Relaxed surfaces of Ba2BiF2 (I4/mmm)

Miller indices refer to the conventional cell with roughly a = 4.3 Å, c = 15.0 Å. A slab's termination, or an adsorbate's site, needn't be the most stable one. Unless it was free, the lattice is the bulk crystal's, which may come from another functional.

A (101) slab (16 Ba, 8 Bi and 16 F atoms), relaxed in r2SCAN+rVV10:
40
Lattice="8.1632 0 0 2.2294 8.2356 0 0 0 32.2269" pbc="T T F"
Bi 10.239 8.227 8.621
F 5.275 5.154 8.729
F 4.113 1.197 8.875
Ba 6.999 6.991 9.103
Ba 6.057 2.797 9.203
Ba 3.416 5.681 10.536
Ba 2.242 1.625 10.586
F 4.235 3.264 10.956
F 5.304 7.419 10.99
Bi 7.13 0.175 11.606
Bi 8.266 4.481 11.678
F 3.057 1.39 13.046
F 4.156 5.5 13.039
Ba 5.067 3.069 13.459
Ba 6.156 7.155 13.462
Ba 1.017 1.955 14.633
Ba 2.127 6.036 14.644
F 3.007 3.603 15.083
F 4.096 7.735 15.063
Bi 5.966 0.603 16.035
Bi 7.016 4.722 16.192
F 1.812 1.722 17.143
F 2.953 5.825 17.164
Ba 3.802 3.37 17.594
Ba 4.921 7.525 17.583
Ba 7.915 2.256 18.768
Ba 9.056 6.406 18.765
F 1.762 3.935 19.181
F 2.893 8.061 19.188
Bi 4.716 0.844 20.549
Bi 5.852 5.149 20.621
F 1.745 6.142 21.236
F 0.585 2.061 21.271
Ba 2.577 3.7 21.641
Ba 3.633 7.879 21.691
Ba 6.926 2.528 23.024
Ba 8.213 6.57 23.124
F 8.87 4.128 23.352
F 7.707 0.17 23.498
Bi 4.973 5.334 23.606

A (101) slab (8 Ba, 4 Bi and 8 F atoms), relaxed in r2SCAN+rVV10 with the first 8 atoms held:
20
Lattice="4.266 0 0 -2.133 7.8796 0 0 0 31.2002" pbc="T T F"
F 2.133 2.496 13.033
Ba 0 3.968 13.447
Ba 2.133 0.447 14.673
F 0 1.919 15.087
Bi 2.133 5.57 16.113
F 2.133 1.341 17.14
Ba 0 2.813 17.554
Ba 0 7.172 18.78
F 2.133 3.368 8.718
Bi 2.133 7.471 8.704
Ba 0 4.661 8.972
Ba 2.133 1.628 10.592
F 0 3.084 11.012
Bi 2.133 6.626 11.637
F 0 0.782 19.249
Bi 2.133 4.393 20.639
F 2.133 0.249 21.3
Ba 0 1.684 21.634
Ba 0 6.151 22.856
F 2.133 7.53 23.378

A (103) slab (10 Ba, 5 Bi and 10 F atoms), relaxed in r2SCAN+rVV10:
25
Lattice="4.266 0 0 -2.133 9.924 0 0 0 30.4733" pbc="T T F"
F 2.133 2.787 7.96
Ba 2.133 0.223 8.572
Bi 2.133 7.102 8.693
Ba 0 4.023 8.814
F 0 1.411 9.45
F 2.133 0.011 11.116
Ba 0 7.345 11.763
Ba 0 1.16 12.1
Bi 2.133 4.134 12.178
F 2.133 8.566 12.745
F 0 7.285 14.399
Ba 0 4.787 15.132
Bi 2.133 1.672 15.237
Ba 2.133 8.48 15.341
F 2.133 5.982 16.075
F 0 4.702 17.728
Bi 0 9.134 18.295
Ba 0 2.184 18.373
Ba 2.133 5.923 18.71
F 2.133 3.333 19.357
F 0 1.933 21.024
Ba 2.133 9.244 21.659
Bi 0 6.165 21.78
Ba 2.133 3.121 21.901
F 2.133 0.556 22.513

A (102) slab (24 Ba, 12 Bi and 24 F atoms), relaxed in r2SCAN+rVV10 with the first 26 atoms held:
60
Lattice="8.532 0 0 0 17.4054 0 0 0 26.9549" pbc="T T F"
F 2.133 1.215 11.618
F 6.399 1.215 11.618
Bi 2.133 5.566 11.618
Bi 6.399 5.566 11.618
F 2.133 9.917 11.618
F 6.399 9.917 11.618
Ba 0 2.547 12.368
Ba 4.266 2.547 12.368
Ba 2.133 16.242 12.728
Ba 6.399 16.242 12.728
F 0 0.169 13.477
F 4.266 0.169 13.477
F 0 8.872 13.477
F 4.266 8.872 13.477
Bi 0 13.223 13.477
Bi 4.266 13.223 13.477
Ba 2.133 10.204 14.227
Ba 6.399 10.204 14.227
Ba 0 6.493 14.587
Ba 4.266 6.493 14.587
Bi 2.133 3.475 15.337
Bi 6.399 3.475 15.337
F 2.133 7.826 15.337
F 6.399 7.826 15.337
F 2.133 16.529 15.337
F 6.399 16.529 15.337
F 6.399 3.074 7.865
F 2.133 3.02 8.012
Ba 4.282 4.345 8.68
Ba 8.516 4.345 8.68
Bi 2.133 7.002 8.773
Ba 2.133 0.673 9.112
Ba 6.399 0.696 9.102
F 4.272 2.02 9.751
F 8.526 2.02 9.751
F 4.302 11.006 9.786
F 8.496 11.006 9.786
Bi 0.002 15.232 9.854
Bi 4.264 15.232 9.854
Ba 2.133 12.267 10.346
Ba 6.399 12.331 10.415
Ba 4.282 8.671 10.892
Ba 8.516 8.671 10.892
Ba 4.282 0.37 16.063
Ba 8.516 0.37 16.063
Ba 6.399 14.115 16.54
Ba 2.133 14.18 16.609
Bi 0.002 11.215 17.101
Bi 4.264 11.215 17.101
F 4.272 7.021 17.203
F 8.526 7.021 17.203
F 4.302 15.44 17.169
F 8.496 15.44 17.169
Ba 2.133 8.368 17.843
Ba 6.399 8.345 17.853
Bi 2.133 2.039 18.182
Ba 4.282 4.696 18.275
Ba 8.516 4.696 18.275
F 2.133 6.021 18.943
F 6.399 5.967 19.09
